Relaxed structures from a DFT study of cyclo[C(CH2CH3)CH2CH2CH2CH2] adsorbed on Mo(110)

They can include metastable forms and reference structures, such as a clean host or a free molecule. Learned potentials proposed many of the starting structures, and made any amorphous part.

A slab (C7H13Mo64), relaxed in rev-vdW-DF2 with the first 32 atoms held:
84
Lattice="10.9074 0 0 -3.6358 10.2836 0 0 0 25" pbc="T T F"
Mo 0 0 6
Mo 2.727 0 6
Mo 5.454 0 6
Mo 8.181 0 6
Mo -0.909 2.571 6
Mo 1.818 2.571 6
Mo 4.545 2.571 6
Mo 7.272 2.571 6
Mo -1.818 5.142 6
Mo 0.909 5.142 6
Mo 3.636 5.142 6
Mo 6.363 5.142 6
Mo -2.727 7.713 6
Mo 0 7.713 6
Mo 2.727 7.713 6
Mo 5.454 7.713 6
Mo 0.909 1.285 8.226
Mo 3.636 1.285 8.226
Mo 6.363 1.285 8.226
Mo 9.089 1.285 8.226
Mo 0 3.856 8.226
Mo 2.727 3.856 8.226
Mo 5.454 3.856 8.226
Mo 8.181 3.856 8.226
Mo -0.909 6.427 8.226
Mo 1.818 6.427 8.226
Mo 4.545 6.427 8.226
Mo 7.272 6.427 8.226
Mo -1.818 8.998 8.226
Mo 0.909 8.998 8.226
Mo 3.636 8.998 8.226
Mo 6.363 8.998 8.226
Mo 2.713 0.011 10.473
Mo 5.446 0.007 10.466
Mo 8.181 0.001 10.458
Mo -0.894 2.56 10.465
Mo 1.825 2.559 10.472
Mo 4.546 2.573 10.461
Mo 7.27 2.572 10.459
Mo 0.91 5.144 10.454
Mo 3.632 5.141 10.465
Mo 6.361 5.143 10.471
Mo 9.088 5.142 10.455
Mo -2.727 7.709 10.463
Mo -0.004 7.713 10.457
Mo 2.728 7.713 10.455
Mo 5.454 7.717 10.466
Mo -3.627 10.281 10.469
Mo 6.372 1.287 12.577
Mo 9.08 1.275 12.576
Mo -0.007 3.889 12.563
Mo 2.745 3.892 12.584
Mo 5.462 3.858 12.611
Mo 8.177 3.853 12.6
Mo -0.905 6.411 12.589
Mo 1.815 6.431 12.609
Mo 4.542 6.433 12.608
Mo 7.265 6.413 12.603
Mo -1.828 8.974 12.625
Mo 0.96 8.96 12.567
Mo 3.638 8.998 12.615
Mo 6.33 8.989 12.587
Mo 0.955 1.285 12.74
Mo 3.62 1.304 12.691
H 0.189 1.951 14.395
H 4.338 1.174 14.519
H -1.4 8.64 14.577
C 2.042 0.632 14.746
C 0.928 1.551 15.241
C -1.831 9.471 15.238
C 3.468 0.975 15.252
H 2.007 3.445 15.437
H -2.892 9.242 15.403
H 0.928 9.384 15.43
H 0.196 0.965 15.821
H 3.467 1.905 15.836
C 1.279 2.83 15.992
H 0.375 3.445 16.127
C 0.321 10.05 16.077
C -0.957 9.331 16.495
H -0.794 8.284 16.792
H 4.599 0.07 16.917
H 1.691 2.603 16.988
H -1.45 9.853 17.333

A slab (C7H13Mo64), relaxed in rev-vdW-DF2 with the first 32 atoms held:
84
Lattice="10.9074 0 0 -3.6358 10.2836 0 0 0 25" pbc="T T F"
Mo 0 0 6
Mo 2.727 0 6
Mo 5.454 0 6
Mo 8.181 0 6
Mo -0.909 2.571 6
Mo 1.818 2.571 6
Mo 4.545 2.571 6
Mo 7.272 2.571 6
Mo -1.818 5.142 6
Mo 0.909 5.142 6
Mo 3.636 5.142 6
Mo 6.363 5.142 6
Mo -2.727 7.713 6
Mo 0 7.713 6
Mo 2.727 7.713 6
Mo 5.454 7.713 6
Mo 0.909 1.285 8.226
Mo 3.636 1.285 8.226
Mo 6.363 1.285 8.226
Mo 9.089 1.285 8.226
Mo 0 3.856 8.226
Mo 2.727 3.856 8.226
Mo 5.454 3.856 8.226
Mo 8.181 3.856 8.226
Mo -0.909 6.427 8.226
Mo 1.818 6.427 8.226
Mo 4.545 6.427 8.226
Mo 7.272 6.427 8.226
Mo -1.818 8.998 8.226
Mo 0.909 8.998 8.226
Mo 3.636 8.998 8.226
Mo 6.363 8.998 8.226
Mo 2.713 0.01 10.462
Mo 5.455 0 10.455
Mo 8.178 0.003 10.469
Mo 10.9 0.011 10.475
Mo -0.896 2.56 10.476
Mo 1.811 2.572 10.469
Mo 4.545 2.569 10.46
Mo 7.278 2.565 10.465
Mo -1.814 5.142 10.455
Mo 0.907 5.145 10.465
Mo 3.637 5.139 10.469
Mo 6.363 5.139 10.457
Mo 0.001 7.713 10.453
Mo 2.727 7.712 10.469
Mo 5.457 7.712 10.465
Mo 8.179 7.71 10.453
Mo 3.649 1.298 12.571
Mo 6.363 1.283 12.594
Mo 0.015 3.9 12.618
Mo 2.759 3.867 12.587
Mo 5.449 3.855 12.613
Mo 8.133 3.884 12.576
Mo -0.917 6.448 12.59
Mo 1.822 6.445 12.605
Mo 4.54 6.421 12.607
Mo 7.277 6.411 12.607
Mo -1.808 8.966 12.565
Mo 0.911 9 12.601
Mo 3.615 8.996 12.599
Mo 6.358 8.952 12.583
Mo 0.853 1.281 12.738
Mo 9.066 1.283 12.672
H 1.677 0.558 14.348
H 8.595 0.884 14.689
H 0.443 3.966 14.663
C -0.201 1.833 14.777
H 6.415 9.216 14.908
H 9.604 3.673 15.046
C 1.051 1.099 15.212
C -0.282 3.295 15.226
C 9.519 1.016 15.339
H 1.822 1.754 15.639
C 6.444 9.941 15.758
H -2.358 9.348 16.062
C -3.011 10.231 16.14
H 9.089 1.551 16.207
H 5.861 9.464 16.56
C 0.084 3.574 16.692
H 1.147 3.374 16.893
H -0.107 4.63 16.931
H 0.673 0.311 17.18
H -0.521 2.957 17.373

A slab (C7H13Mo64), relaxed in rev-vdW-DF2 with the first 32 atoms held:
84
Lattice="10.9074 0 0 -3.6358 10.2836 0 0 0 25" pbc="T T F"
Mo 0 0 6
Mo 2.727 0 6
Mo 5.454 0 6
Mo 8.181 0 6
Mo -0.909 2.571 6
Mo 1.818 2.571 6
Mo 4.545 2.571 6
Mo 7.272 2.571 6
Mo -1.818 5.142 6
Mo 0.909 5.142 6
Mo 3.636 5.142 6
Mo 6.363 5.142 6
Mo -2.727 7.713 6
Mo 0 7.713 6
Mo 2.727 7.713 6
Mo 5.454 7.713 6
Mo 0.909 1.285 8.226
Mo 3.636 1.285 8.226
Mo 6.363 1.285 8.226
Mo 9.089 1.285 8.226
Mo 0 3.856 8.226
Mo 2.727 3.856 8.226
Mo 5.454 3.856 8.226
Mo 8.181 3.856 8.226
Mo -0.909 6.427 8.226
Mo 1.818 6.427 8.226
Mo 4.545 6.427 8.226
Mo 7.272 6.427 8.226
Mo -1.818 8.998 8.226
Mo 0.909 8.998 8.226
Mo 3.636 8.998 8.226
Mo 6.363 8.998 8.226
Mo 0.001 0.001 10.457
Mo 8.186 -0.001 10.464
Mo -0.91 2.571 10.47
Mo 1.817 2.572 10.454
Mo 4.543 2.572 10.456
Mo 7.268 2.569 10.469
Mo 0.91 5.14 10.464
Mo 3.625 5.148 10.468
Mo 6.36 5.141 10.456
Mo 9.087 5.145 10.465
Mo -2.727 7.711 10.456
Mo 0.016 7.708 10.48
Mo 2.712 7.721 10.47
Mo 5.454 7.714 10.456
Mo -0.896 10.275 10.462
Mo 1.821 10.279 10.469
Mo 0.912 1.285 12.601
Mo 3.637 1.301 12.564
Mo 6.359 1.316 12.587
Mo 9.099 1.294 12.607
Mo 0.005 3.837 12.593
Mo 2.726 3.852 12.584
Mo 5.454 3.851 12.613
Mo 8.175 3.85 12.606
Mo -0.951 6.406 12.588
Mo 4.591 6.394 12.573
Mo 7.258 6.426 12.609
Mo -1.846 8.994 12.574
Mo 3.67 9.013 12.612
Mo 6.382 8.995 12.593
Mo 1.815 6.433 12.702
Mo 0.915 8.957 12.724
H 0.184 9.661 14.439
H 1.981 5.75 14.581
H 3.714 9.311 14.622
C 1.807 8.026 14.732
H -0.61 6.538 15.049
C 0.784 9.052 15.241
C 1.583 6.594 15.268
C 3.172 8.537 15.256
H 3.89 7.725 15.435
H 5.444 0.678 15.477
C 0.191 6.191 15.736
H 0.107 5.096 15.803
H -0.047 8.582 15.783
H 2.295 6.428 16.1
C 1.547 10.084 16.096
C 2.819 9.345 16.517
H -0.038 6.614 16.727
H 3.629 10.013 16.842
H 4.579 0.16 16.941
H 2.604 8.643 17.342

A slab (C7H13Mo64), relaxed in rev-vdW-DF2 with the first 32 atoms held:
84
Lattice="10.9074 0 0 -3.6358 10.2836 0 0 0 25" pbc="T T F"
Mo 0 0 6
Mo 2.727 0 6
Mo 5.454 0 6
Mo 8.181 0 6
Mo -0.909 2.571 6
Mo 1.818 2.571 6
Mo 4.545 2.571 6
Mo 7.272 2.571 6
Mo -1.818 5.142 6
Mo 0.909 5.142 6
Mo 3.636 5.142 6
Mo 6.363 5.142 6
Mo -2.727 7.713 6
Mo 0 7.713 6
Mo 2.727 7.713 6
Mo 5.454 7.713 6
Mo 0.909 1.285 8.226
Mo 3.636 1.285 8.226
Mo 6.363 1.285 8.226
Mo 9.089 1.285 8.226
Mo 0 3.856 8.226
Mo 2.727 3.856 8.226
Mo 5.454 3.856 8.226
Mo 8.181 3.856 8.226
Mo -0.909 6.427 8.226
Mo 1.818 6.427 8.226
Mo 4.545 6.427 8.226
Mo 7.272 6.427 8.226
Mo -1.818 8.998 8.226
Mo 0.909 8.998 8.226
Mo 3.636 8.998 8.226
Mo 6.363 8.998 8.226
Mo 2.729 0.002 10.461
Mo 8.181 0.001 10.455
Mo -0.908 2.572 10.458
Mo 1.819 2.57 10.459
Mo 4.546 2.57 10.471
Mo 7.276 2.573 10.466
Mo 3.637 5.141 10.455
Mo 6.359 5.141 10.463
Mo 9.084 5.15 10.469
Mo 0.894 5.152 10.465
Mo -2.712 7.703 10.473
Mo -0.013 7.716 10.472
Mo 2.729 7.715 10.454
Mo 5.455 7.71 10.457
Mo -3.626 10.279 10.466
Mo 1.819 10.28 10.465
Mo 0.908 1.295 12.578
Mo 3.635 1.295 12.61
Mo 6.369 1.285 12.608
Mo 9.089 1.289 12.615
Mo -0.006 3.844 12.576
Mo 5.443 3.847 12.604
Mo 8.183 3.825 12.587
Mo 2.726 3.852 12.6
Mo 1.851 6.433 12.563
Mo 4.529 6.427 12.589
Mo 7.253 6.413 12.626
Mo 0.939 9.028 12.583
Mo 3.641 8.998 12.609
Mo 6.311 9.035 12.567
Mo -0.923 6.471 12.739
Mo -1.793 8.991 12.69
H -0.044 5.962 14.393
H -2.128 9.634 14.518
H 6.796 6.75 14.573
C -1.895 7.286 14.745
C -0.668 6.525 15.239
C 7.72 6.598 15.235
C -2.027 8.746 15.252
H 7.84 5.519 15.395
H 0.784 8.149 15.449
H 6.757 9.19 15.449
H -0.989 5.639 15.811
H -1.142 9.046 15.826
C 0.426 7.265 16.001
H 1.294 6.602 16.145
C 7.584 8.82 16.087
C 7.31 7.376 16.496
H 6.267 7.195 16.795
H -3.232 9.517 16.932
H 0.071 7.584 16.993
H 7.964 7.07 17.332

A slab (C7H13Mo64), relaxed in rev-vdW-DF2 with the first 32 atoms held:
84
Lattice="10.9074 0 0 -3.6358 10.2836 0 0 0 25" pbc="T T F"
Mo 0 0 6
Mo 2.727 0 6
Mo 5.454 0 6
Mo 8.181 0 6
Mo -0.909 2.571 6
Mo 1.818 2.571 6
Mo 4.545 2.571 6
Mo 7.272 2.571 6
Mo -1.818 5.142 6
Mo 0.909 5.142 6
Mo 3.636 5.142 6
Mo 6.363 5.142 6
Mo -2.727 7.713 6
Mo 0 7.713 6
Mo 2.727 7.713 6
Mo 5.454 7.713 6
Mo 0.909 1.285 8.226
Mo 3.636 1.285 8.226
Mo 6.363 1.285 8.226
Mo 9.089 1.285 8.226
Mo 0 3.856 8.226
Mo 2.727 3.856 8.226
Mo 5.454 3.856 8.226
Mo 8.181 3.856 8.226
Mo -0.909 6.427 8.226
Mo 1.818 6.427 8.226
Mo 4.545 6.427 8.226
Mo 7.272 6.427 8.226
Mo -1.818 8.998 8.226
Mo 0.909 8.998 8.226
Mo 3.636 8.998 8.226
Mo 6.363 8.998 8.226
Mo 5.457 0.002 10.461
Mo 8.18 0.001 10.46
Mo 1.82 2.574 10.45
Mo 4.54 2.571 10.465
Mo 7.271 2.572 10.471
Mo 9.997 2.57 10.454
Mo -1.815 5.137 10.464
Mo 0.907 5.142 10.453
Mo 3.637 5.145 10.455
Mo 6.364 5.146 10.468
Mo -2.719 7.712 10.473
Mo -0.015 7.72 10.469
Mo 2.717 7.722 10.469
Mo 5.455 7.716 10.457
Mo -3.624 10.274 10.463
Mo -0.901 10.267 10.48
Mo 0.897 1.322 12.56
Mo 3.654 1.333 12.583
Mo 6.374 1.285 12.607
Mo 9.085 1.28 12.601
Mo 0.007 3.839 12.593
Mo 8.171 3.84 12.6
Mo 2.723 3.87 12.605
Mo 5.458 3.862 12.608
Mo -0.898 6.385 12.611
Mo 1.869 6.399 12.568
Mo 4.549 6.428 12.614
Mo 7.237 6.43 12.585
Mo 3.648 8.999 12.579
Mo 6.367 8.99 12.583
Mo -1.765 9.028 12.722
Mo 0.9 9.014 12.716
H 1.554 9.355 14.539
H -2.353 9.87 14.519
H -0.313 6.221 14.616
C -0.59 8.419 14.746
H -2.005 6.798 14.984
H 3.052 1.074 15.077
C -0.936 6.99 15.184
C 0.795 8.861 15.263
C -1.594 9.441 15.284
H 1.377 8.017 15.656
C 2.854 0.319 15.869
H -2.273 8.98 16.022
C 0.528 9.955 16.317
H 4.993 0.39 16.405
H 2.322 0.849 16.673
C -0.666 6.618 16.651
H -1.032 5.599 16.844
H 0.405 6.638 16.899
H -1.195 7.303 17.331
H 0.397 9.469 17.298
